Relaxed structures: R-3 SbI3(10-11) on R-3c IrF3(10-14)

2 cells of SbI3(10-11) on 3 of IrF3(10-14), with [1-210] along [20-2-1]; the film is strained by +1.3% and −2.6% in the plane and +0.6% along its normal. The learned potential PET-MAD placed the film on the substrate, for up to three pairs of terminations. DFT then relaxed up to 6 Å on each side of the interface, with the rest of the substrate held and the rest of the film rigid, and the same atoms of each slab alone.

The interface (126 F, 36 I, 42 Ir and 12 Sb atoms), relaxed in r2SCAN+rVV10:
216
Lattice="0 7.2403 0 -14.6645 0 0 0 0 50.4" pbc="T T F"
F -13.394 2.891 7.075
F -8.506 2.891 7.075
F -3.617 2.891 7.075
F -11.048 6.505 7.068
F -6.16 6.505 7.068
F -1.272 6.505 7.068
F -13.777 0.326 8.199
F -8.888 0.326 8.199
F -4 0.326 8.199
F -10.667 3.947 8.195
F -5.779 3.947 8.195
F -0.89 3.947 8.195
Ir -14.653 2.15 8.292
Ir -9.764 2.15 8.292
Ir -4.876 2.15 8.292
Ir -9.792 5.771 8.29
Ir -4.904 5.771 8.29
Ir -0.016 5.771 8.29
F -11.385 1.281 9.221
F -6.497 1.281 9.221
F -1.609 1.281 9.221
F -13.061 4.903 9.224
F -8.173 4.903 9.224
F -3.285 4.903 9.224
F -13.905 2.381 10.12
F -9.017 2.381 10.12
F -4.128 2.381 10.12
F -10.539 6.006 10.118
F -5.651 6.006 10.118
F -0.763 6.006 10.118
Ir -12.227 1.646 10.995
Ir -7.339 1.646 10.995
Ir -2.451 1.646 10.995
F -11.356 3.455 10.984
F -6.468 3.455 10.984
F -1.58 3.455 10.984
Ir -12.215 5.267 10.996
Ir -7.327 5.267 10.996
Ir -2.439 5.267 10.996
F -13.087 7.075 10.98
F -8.199 7.075 10.98
F -3.311 7.075 10.98
F -10.58 0.902 11.875
F -5.692 0.902 11.875
F -0.804 0.902 11.875
F -13.861 4.521 11.874
F -8.973 4.521 11.874
F -4.085 4.521 11.874
F -13.01 2.024 12.822
F -8.122 2.024 12.822
F -3.234 2.024 12.822
F -11.431 5.644 12.822
F -6.543 5.644 12.822
F -1.655 5.644 12.822
Ir -9.776 1.28 13.678
Ir -4.888 1.28 13.678
Ir 0 1.28 13.678
F -10.642 3.09 13.678
F -5.753 3.09 13.678
F -0.865 3.09 13.678
Ir -9.776 4.9 13.678
Ir -4.888 4.9 13.678
Ir 0 4.9 13.678
F -13.799 6.71 13.678
F -8.911 6.71 13.678
F -4.023 6.71 13.678
F -11.431 0.536 14.535
F -6.543 0.536 14.535
F -1.655 0.536 14.535
F -13.01 4.156 14.535
F -8.122 4.156 14.535
F -3.234 4.156 14.535
F -13.875 1.704 15.473
F -8.987 1.704 15.473
F -4.099 1.704 15.473
F -10.566 5.324 15.473
F -5.678 5.324 15.473
F -0.789 5.324 15.473
Ir -12.22 0.96 16.329
Ir -7.332 0.96 16.329
Ir -2.444 0.96 16.329
F -11.355 2.77 16.329
F -6.467 2.77 16.329
F -1.579 2.77 16.329
Ir -12.22 4.58 16.329
Ir -7.332 4.58 16.329
Ir -2.444 4.58 16.329
F -13.085 6.39 16.329
F -8.197 6.39 16.329
F -3.309 6.39 16.329
F -10.566 0.216 17.186
F -5.678 0.216 17.186
F -0.789 0.216 17.186
F -13.875 3.836 17.186
F -8.987 3.836 17.186
F -4.099 3.836 17.186
F -13.01 1.384 18.124
F -8.122 1.384 18.124
F -3.234 1.384 18.124
F -11.431 5.004 18.124
F -6.543 5.004 18.124
F -1.655 5.004 18.124
Ir -9.776 0.64 18.981
Ir -4.888 0.64 18.981
Ir 0 0.64 18.981
F -10.642 2.45 18.981
F -5.753 2.45 18.981
F -0.865 2.45 18.981
Ir -9.776 4.26 18.981
Ir -4.888 4.26 18.981
Ir 0 4.26 18.981
F -13.799 6.07 18.981
F -8.911 6.07 18.981
F -4.023 6.07 18.981
F -13.01 3.516 19.837
F -8.122 3.516 19.837
F -3.234 3.516 19.837
F -11.431 7.136 19.837
F -6.543 7.136 19.837
F -1.655 7.136 19.837
F -8.969 1.029 20.77
F -13.872 1.078 20.763
F -4.111 1.06 20.777
F -10.543 4.654 20.784
F -5.69 4.663 20.779
F -0.824 4.698 20.758
Ir -12.199 0.33 21.608
Ir -2.455 0.316 21.645
Ir -12.206 3.939 21.635
Ir -7.333 3.888 21.647
F -8.189 5.701 21.605
F -3.322 5.748 21.616
F -13.057 5.755 21.557
Ir -7.33 0.272 21.655
F -11.337 2.135 21.671
F -6.467 2.082 21.678
F -1.589 2.129 21.694
Ir -2.455 3.943 21.66
F -10.56 6.875 22.437
F -8.962 3.071 22.494
F -13.91 3.283 22.474
F -5.651 6.862 22.523
F -0.793 6.873 22.487
F -4.046 3.167 22.589
F -12.943 0.812 23.365
F -11.331 4.312 23.384
F -6.5 4.324 23.408
F -8.133 0.608 23.451
F -3.221 0.665 23.475
F -1.705 4.436 23.453
F -8.934 5.18 24.1
F -13.738 5.58 24.112
Ir -14.581 0.146 24.291
Ir -14.617 3.805 24.312
F -4.041 5.347 24.263
F -5.746 1.738 24.377
F -0.809 1.97 24.415
Ir -9.778 3.392 24.363
Ir -4.92 3.562 24.43
Ir -9.733 7.018 24.439
Ir -4.887 7.164 24.394
F -10.607 1.572 24.52
F -12.959 3.112 25.014
F -6.59 6.549 25.145
F -8.257 2.579 25.213
F -11.423 6.383 25.167
F -3.345 2.875 25.395
F -1.543 6.958 25.351
I -13.515 0.55 26.55
I -6.114 4.159 26.566
Sb -8.723 6.486 26.649
I -10.695 3.909 26.722
I -0.489 4.323 26.816
I -4.168 7.192 26.889
Sb -1.494 1.539 26.978
I -7.187 1.34 28.088
I -10.774 7.129 28.704
I -3.862 3.233 29.243
Sb -9.438 2.651 29.371
Sb -2.492 5.604 29.374
I -0.674 1.119 29.777
I -7.726 4.828 30.027
I -4.603 7.049 30.767
I -12.001 3.617 30.933
I -8.548 1.208 31.913
I -1.216 4.829 31.913
I -12.623 0.008 32.961
I -5.291 3.628 32.961
Sb -10.909 2.413 33.441
Sb -3.577 6.033 33.441
I -1.854 1.233 34.041
I -9.186 4.854 34.041
I -13.232 3.597 34.94
I -5.9 7.217 34.94
Sb -4.176 2.412 35.547
Sb -11.508 6.032 35.547
I -9.802 1.204 36.033
I -2.47 4.824 36.033
I -6.539 3.611 37.076
I -13.871 7.231 37.076
I -3.148 1.208 38.095
I -10.48 4.829 38.095
I -14.534 3.587 39.225
I -7.202 7.207 39.225
Sb -5.374 2.633 39.684
Sb -12.706 6.253 39.684
I -11.073 1.282 40.1
I -3.741 4.902 40.1
I -0.502 0.03 41.107
I -7.834 3.65 41.107
Sb -13.7 2.641 41.732
Sb -6.368 6.261 41.732
I -4.418 1.321 42.24
I -11.75 4.941 42.24
I -1.074 3.612 43.308
I -8.406 7.232 43.308

The strained slab of R-3 SbI3(10-11) alone (36 I and 12 Sb atoms), relaxed in r2SCAN+rVV10:
48
Lattice="0 7.2403 0 -14.6645 0 0 0 0 30.72" pbc="T T F"
I -14.054 1.138 6.557
I -6.718 4.757 6.561
I -10.714 3.453 7.619
I -3.383 7.074 7.619
Sb -1.438 2.124 8.119
Sb -8.769 5.744 8.121
I -7.312 1.115 8.753
I -14.645 4.735 8.752
I -4.06 3.477 9.733
I -11.392 7.095 9.733
Sb -9.771 2.138 10.188
Sb -2.438 5.759 10.188
I -0.602 1.168 10.617
I -7.934 4.787 10.618
I -12.008 3.538 11.77
I -4.674 7.158 11.77
I -8.609 1.135 12.774
I -1.277 4.755 12.774
I -5.352 3.555 13.821
I -12.684 7.175 13.821
Sb -10.97 2.339 14.302
Sb -3.638 5.96 14.302
I -1.915 1.16 14.901
I -9.247 4.78 14.901
I -13.294 3.524 15.8
I -5.961 7.144 15.8
Sb -4.237 2.338 16.407
Sb -11.57 5.958 16.407
I -9.863 1.13 16.893
I -2.531 4.75 16.893
I -6.6 3.538 17.936
I -13.933 7.158 17.936
I -3.209 1.135 18.955
I -10.541 4.755 18.955
I -14.595 3.514 20.086
I -7.263 7.134 20.086
Sb -5.435 2.56 20.544
Sb -12.767 6.18 20.544
I -11.134 1.209 20.96
I -3.802 4.829 20.96
I -7.896 3.576 21.968
I -0.563 7.197 21.968
Sb -13.761 2.567 22.593
Sb -6.429 6.188 22.593
I -4.479 1.248 23.1
I -11.812 4.868 23.1
I -1.135 3.538 24.168
I -8.467 7.159 24.168

The interface (126 F, 36 I, 42 Ir and 12 Sb atoms), relaxed in r2SCAN+rVV10:
216
Lattice="0 7.2403 0 -14.6645 0 0 0 0 51.2" pbc="T T F"
F -11.048 6.505 6.646
F -6.16 6.505 6.646
F -1.272 6.505 6.646
F -13.394 2.891 6.653
F -8.506 2.891 6.653
F -3.617 2.891 6.653
F -13.777 0.326 7.777
F -8.888 0.326 7.777
F -4 0.326 7.777
F -10.667 3.947 7.773
F -5.779 3.947 7.773
F -0.89 3.947 7.773
Ir -14.653 2.15 7.87
Ir -9.764 2.15 7.87
Ir -4.876 2.15 7.87
Ir -9.792 5.771 7.869
Ir -4.904 5.771 7.869
Ir -0.016 5.771 7.869
F -11.385 1.281 8.799
F -6.497 1.281 8.799
F -1.609 1.281 8.799
F -13.061 4.903 8.803
F -8.173 4.903 8.803
F -3.285 4.903 8.803
F -13.905 2.381 9.699
F -9.017 2.381 9.699
F -4.128 2.381 9.699
F -10.539 6.006 9.696
F -5.651 6.006 9.696
F -0.763 6.006 9.696
Ir -12.227 1.646 10.574
Ir -7.339 1.646 10.574
Ir -2.451 1.646 10.574
F -11.356 3.455 10.562
F -6.468 3.455 10.562
F -1.58 3.455 10.562
Ir -12.215 5.267 10.574
Ir -7.327 5.267 10.574
Ir -2.439 5.267 10.574
F -13.087 7.075 10.559
F -8.199 7.075 10.559
F -3.311 7.075 10.559
F -10.58 0.902 11.453
F -5.692 0.902 11.453
F -0.804 0.902 11.453
F -13.861 4.521 11.452
F -8.973 4.521 11.452
F -4.085 4.521 11.452
F -13.01 2.024 12.4
F -8.122 2.024 12.4
F -3.234 2.024 12.4
F -11.431 5.644 12.4
F -6.543 5.644 12.4
F -1.655 5.644 12.4
Ir -9.776 1.28 13.257
Ir -4.888 1.28 13.257
Ir 0 1.28 13.257
F -10.642 3.09 13.257
F -5.753 3.09 13.257
F -0.865 3.09 13.257
Ir -9.776 4.9 13.257
Ir -4.888 4.9 13.257
Ir 0 4.9 13.257
F -13.799 6.71 13.257
F -8.911 6.71 13.257
F -4.023 6.71 13.257
F -11.431 0.536 14.113
F -6.543 0.536 14.113
F -1.655 0.536 14.113
F -13.01 4.156 14.113
F -8.122 4.156 14.113
F -3.234 4.156 14.113
F -13.875 1.704 15.051
F -8.987 1.704 15.051
F -4.099 1.704 15.051
F -10.566 5.324 15.051
F -5.678 5.324 15.051
F -0.789 5.324 15.051
Ir -12.22 0.96 15.908
Ir -7.332 0.96 15.908
Ir -2.444 0.96 15.908
F -11.355 2.77 15.908
F -6.467 2.77 15.908
F -1.579 2.77 15.908
Ir -12.22 4.58 15.908
Ir -7.332 4.58 15.908
Ir -2.444 4.58 15.908
F -13.085 6.39 15.908
F -8.197 6.39 15.908
F -3.309 6.39 15.908
F -10.566 0.216 16.764
F -5.678 0.216 16.764
F -0.789 0.216 16.764
F -13.875 3.836 16.764
F -8.987 3.836 16.764
F -4.099 3.836 16.764
F -13.01 1.384 17.703
F -8.122 1.384 17.703
F -3.234 1.384 17.703
F -11.431 5.004 17.703
F -6.543 5.004 17.703
F -1.655 5.004 17.703
Ir -9.776 0.64 18.559
Ir -4.888 0.64 18.559
Ir 0 0.64 18.559
F -10.642 2.45 18.559
F -5.753 2.45 18.559
F -0.865 2.45 18.559
Ir -9.776 4.26 18.559
Ir -4.888 4.26 18.559
Ir 0 4.26 18.559
F -13.799 6.07 18.559
F -8.911 6.07 18.559
F -4.023 6.07 18.559
F -13.01 3.516 19.416
F -8.122 3.516 19.416
F -3.234 3.516 19.416
F -11.431 7.136 19.416
F -6.543 7.136 19.416
F -1.655 7.136 19.416
F -13.848 1.036 20.346
F -8.979 1.061 20.354
F -4.077 1.052 20.353
F -10.553 4.68 20.353
F -5.698 4.658 20.353
F -0.796 4.686 20.35
Ir -12.195 0.29 21.239
Ir -7.328 0.332 21.216
Ir -2.414 0.31 21.228
F -6.466 2.135 21.218
F -1.563 2.124 21.208
Ir -12.207 3.914 21.204
Ir -7.346 3.936 21.227
Ir -2.441 3.927 21.213
F -13.068 5.725 21.189
F -3.297 5.741 21.22
F -8.192 5.756 21.206
F -11.334 2.103 21.26
F -13.881 3.172 21.999
F -5.656 6.831 21.987
F -9.045 3.245 22.069
F -4.098 3.177 22.056
F -10.556 6.832 22.148
F -0.748 6.852 22.095
F -12.946 0.68 23.043
F -3.168 0.734 23.039
F -8.12 0.836 22.974
F -11.386 4.303 22.965
F -6.537 4.293 23.007
F -1.659 4.357 22.993
F -5.707 1.734 23.837
Ir -0.016 3.572 23.847
F -3.951 5.344 23.843
F -13.785 5.366 23.814
F -8.844 5.371 23.78
Ir -4.816 7.161 23.813
F -0.848 1.742 23.853
Ir -4.845 3.549 23.922
Ir -9.719 3.579 23.895
Ir -14.632 7.187 23.955
Ir -9.675 7.176 24
F -10.564 1.755 24.096
F -6.532 6.355 24.442
F -13.011 2.852 24.634
F -3.258 2.814 24.753
F -1.609 6.533 24.777
F -11.135 6.252 24.885
F -8.273 3.046 25.033
I -13.695 0.1 26.347
I -8.679 0.232 26.34
I -5.624 3.948 26.337
I -0.804 3.896 26.252
Sb -5.826 6.801 26.435
Sb -12.9 2.781 26.849
I -2.689 0.48 27.86
I -9.705 3.96 28.133
I -6.385 6.391 29.229
I -13.757 2.577 29.518
Sb -11.69 5.367 29.628
Sb -4.407 1.855 29.656
I -2.878 4.108 30.044
I -10.263 0.43 30.088
I -14.434 6.441 31.131
I -7.122 2.954 31.184
I -3.703 0.524 32.101
I -11.035 4.144 32.101
I -0.446 2.944 33.148
I -7.778 6.564 33.148
Sb -6.064 1.728 33.629
Sb -13.396 5.348 33.629
I -11.673 0.549 34.229
I -4.341 4.169 34.229
I -8.387 2.912 35.128
I -1.055 6.533 35.128
Sb -13.995 1.727 35.734
Sb -6.663 5.347 35.734
I -4.957 0.519 36.22
I -12.289 4.139 36.22
I -1.694 2.927 37.263
I -9.026 6.547 37.263
I -12.967 0.524 38.283
I -5.635 4.144 38.283
I -9.737 2.91 39.261
I -2.405 6.53 39.261
Sb -0.811 1.567 39.786
Sb -8.143 5.187 39.786
I -6.265 0.561 40.476
I -13.597 4.181 40.476
I -2.951 2.829 41.376
I -10.283 6.449 41.376
Sb -8.307 1.56 42.108
Sb -0.975 5.18 42.108
I -14.169 0.509 42.392
I -6.837 4.129 42.392
I -7.446 0.529 44.507
I -0.114 4.149 44.507

The strained slab of R-3 SbI3(10-11) alone (36 I and 12 Sb atoms), relaxed in r2SCAN+rVV10:
48
Lattice="0 7.2403 0 -14.6645 0 0 0 0 33.6" pbc="T T F"
I -12.743 2.69 6.983
I -5.413 6.312 6.984
I -6.026 2.725 9.09
I -13.356 6.343 9.088
Sb -11.871 1.657 9.38
Sb -4.539 5.279 9.38
I -2.581 0.395 10.104
I -9.914 4.014 10.103
I -13.916 2.669 11
I -6.585 6.29 11.001
Sb -4.731 1.655 11.708
Sb -12.063 5.274 11.707
I -10.463 0.325 12.208
I -3.132 3.946 12.207
I -7.222 2.711 13.2
I -14.554 6.331 13.2
I -3.823 0.293 14.213
I -11.155 3.913 14.213
I -0.566 2.713 15.26
I -7.898 6.333 15.26
Sb -6.184 1.497 15.741
Sb -13.516 5.117 15.741
I -11.793 0.318 16.34
I -4.461 3.938 16.34
I -8.507 2.682 17.239
I -1.175 6.302 17.239
Sb -14.116 1.496 17.846
Sb -6.783 5.116 17.846
I -5.077 0.288 18.332
I -12.409 3.909 18.332
I -1.814 2.696 19.375
I -9.146 6.316 19.375
I -13.087 0.293 20.394
I -5.755 3.913 20.394
I -9.857 2.679 21.372
I -2.525 6.299 21.372
Sb -0.931 1.336 21.898
Sb -8.263 4.957 21.898
I -6.385 0.33 22.588
I -13.717 3.95 22.588
I -3.071 2.598 23.487
I -10.403 6.218 23.487
Sb -8.427 1.329 24.22
Sb -1.095 4.949 24.22
I -14.289 0.278 24.504
I -6.957 3.898 24.504
I -7.566 0.298 26.618
I -0.234 3.918 26.618

The interface (126 F, 36 I, 42 Ir and 12 Sb atoms), relaxed in r2SCAN+rVV10:
216
Lattice="0 7.2403 0 -14.6645 0 0 0 0 50.4" pbc="T T F"
F -13.841 5.048 6.756
F -8.953 5.048 6.756
F -4.065 5.048 6.756
F -11.207 6.458 7.45
F -6.319 6.458 7.45
F -1.43 6.458 7.45
F -10.685 3.789 8.317
F -5.797 3.789 8.317
F -0.908 3.789 8.317
F -13.805 0.142 8.354
F -8.917 0.142 8.354
F -4.029 0.142 8.354
Ir -9.815 1.953 8.403
Ir -4.927 1.953 8.403
Ir -0.039 1.953 8.403
Ir -9.787 5.587 8.365
Ir -4.899 5.587 8.365
Ir -0.011 5.587 8.365
F -11.543 1.358 9.184
F -6.654 1.358 9.184
F -1.766 1.358 9.184
F -13.05 4.792 9.306
F -8.162 4.792 9.306
F -3.274 4.792 9.306
F -13.862 2.412 10.166
F -8.974 2.412 10.166
F -4.086 2.412 10.166
F -10.645 6.077 10.158
F -5.757 6.077 10.158
F -0.868 6.077 10.158
Ir -12.236 1.655 11.056
Ir -7.348 1.655 11.056
Ir -2.46 1.655 11.056
F -11.358 3.461 11.066
F -6.47 3.461 11.066
F -1.581 3.461 11.066
Ir -12.233 5.265 11.069
Ir -7.345 5.265 11.069
Ir -2.457 5.265 11.069
F -13.105 7.078 11.059
F -8.217 7.078 11.059
F -3.329 7.078 11.059
F -10.58 0.905 11.932
F -5.692 0.905 11.932
F -0.804 0.905 11.932
F -13.869 4.486 11.941
F -8.981 4.486 11.941
F -4.093 4.486 11.941
F -13.01 2.024 12.881
F -8.122 2.024 12.881
F -3.234 2.024 12.881
F -11.431 5.644 12.881
F -6.543 5.644 12.881
F -1.655 5.644 12.881
Ir -9.776 1.28 13.737
Ir -4.888 1.28 13.737
Ir 0 1.28 13.737
F -10.642 3.09 13.737
F -5.753 3.09 13.737
F -0.865 3.09 13.737
Ir -9.776 4.9 13.737
Ir -4.888 4.9 13.737
Ir 0 4.9 13.737
F -13.799 6.71 13.737
F -8.911 6.71 13.737
F -4.023 6.71 13.737
F -11.431 0.536 14.593
F -6.543 0.536 14.593
F -1.655 0.536 14.593
F -13.01 4.156 14.593
F -8.122 4.156 14.593
F -3.234 4.156 14.593
F -13.875 1.704 15.532
F -8.987 1.704 15.532
F -4.099 1.704 15.532
F -10.566 5.324 15.532
F -5.678 5.324 15.532
F -0.789 5.324 15.532
Ir -12.22 0.96 16.388
Ir -7.332 0.96 16.388
Ir -2.444 0.96 16.388
F -11.355 2.77 16.388
F -6.467 2.77 16.388
F -1.579 2.77 16.388
Ir -12.22 4.58 16.388
Ir -7.332 4.58 16.388
Ir -2.444 4.58 16.388
F -13.085 6.39 16.388
F -8.197 6.39 16.388
F -3.309 6.39 16.388
F -10.566 0.216 17.245
F -5.678 0.216 17.245
F -0.789 0.216 17.245
F -13.875 3.836 17.245
F -8.987 3.836 17.245
F -4.099 3.836 17.245
F -13.01 1.384 18.183
F -8.122 1.384 18.183
F -3.234 1.384 18.183
F -11.431 5.004 18.183
F -6.543 5.004 18.183
F -1.655 5.004 18.183
Ir -9.776 0.64 19.04
Ir -4.888 0.64 19.04
Ir 0 0.64 19.04
F -10.642 2.45 19.04
F -5.753 2.45 19.04
F -0.865 2.45 19.04
Ir -9.776 4.26 19.04
Ir -4.888 4.26 19.04
Ir 0 4.26 19.04
F -13.799 6.07 19.04
F -8.911 6.07 19.04
F -4.023 6.07 19.04
F -13.01 3.516 19.896
F -8.122 3.516 19.896
F -3.234 3.516 19.896
F -11.431 7.136 19.896
F -6.543 7.136 19.896
F -1.655 7.136 19.896
F -13.85 1.021 20.834
F -8.971 1.074 20.805
F -4.117 1.072 20.82
F -10.564 4.641 20.845
F -5.677 4.704 20.832
F -0.794 4.716 20.826
F -1.599 2.18 21.64
F -8.183 5.774 21.613
Ir -7.315 0.348 21.661
Ir -2.459 0.365 21.671
F -11.362 2.045 21.746
F -6.44 2.151 21.701
Ir -12.192 3.866 21.739
Ir -7.329 3.947 21.673
Ir -2.462 4.003 21.69
F -3.339 5.809 21.699
Ir -12.245 0.25 21.786
F -13.083 5.671 21.79
F -9.029 3.156 22.436
F -13.878 3.254 22.636
F -4.113 3.28 22.572
F -5.766 6.842 22.653
F -0.842 6.972 22.669
F -10.655 6.782 22.815
F -8.122 0.849 23.353
F -3.368 0.825 23.358
F -1.711 4.561 23.449
F -11.281 4.081 23.541
F -6.509 4.349 23.456
F -13.131 0.688 23.569
F -8.758 5.118 24.014
F -0.977 2.13 24.217
Ir -9.564 3.327 24.347
F -4.031 5.356 24.328
F -5.689 1.756 24.394
Ir -4.878 3.565 24.404
Ir -0.034 3.877 24.369
Ir -9.399 6.951 24.495
Ir -4.852 7.18 24.473
Ir -0.28 0.301 24.56
F -13.999 5.73 24.633
F -10.298 1.507 24.711
F -7.85 2.675 25.177
F -3.33 2.957 25.381
F -13.15 3.25 25.354
I -2.676 0.218 26.048
I -7.101 6.709 25.951
F -0.855 4.316 26.142
I -11.174 5.981 26.068
F -5.74 3.711 26.244
F -9.802 3.401 26.382
I -13.873 0.975 26.876
Sb -7.762 3.267 27.187
Sb -0.809 5.722 27.738
I -9.511 1.035 28.358
I -2.644 3.542 28.577
I -13.055 4.66 28.954
I -5.683 1.798 29.112
Sb -7.439 6.684 29.608
Sb -0.249 2.335 29.741
I -9.274 4.406 29.853
I -1.815 7.174 30.332
I -12.359 1.311 31.21
I -5.104 5.123 31.179
I -8.323 0.194 32.21
I -0.991 3.814 32.21
I -4.248 1.394 33.257
I -11.58 5.014 33.257
Sb -13.294 2.61 33.738
Sb -5.962 6.23 33.738
I -0.353 0.169 34.338
I -7.685 3.789 34.338
I -10.971 1.425 35.237
I -3.639 5.046 35.237
Sb -5.363 2.611 35.844
Sb -12.695 6.231 35.844
I -7.069 0.199 36.33
I -14.401 3.819 36.33
I -3 1.411 37.372
I -10.332 5.031 37.372
I -13.723 0.194 38.392
I -6.391 3.814 38.392
I -9.669 1.435 39.522
I -2.337 5.056 39.522
Sb -4.165 2.389 39.981
Sb -11.498 6.01 39.981
I -5.798 0.12 40.397
I -13.13 3.74 40.397
I -1.704 1.373 41.404
I -9.037 4.993 41.404
Sb -10.503 2.382 42.029
Sb -3.171 6.002 42.029
I -12.453 0.081 42.537
I -5.121 3.701 42.537
I -8.465 1.411 43.605
I -1.133 5.031 43.605
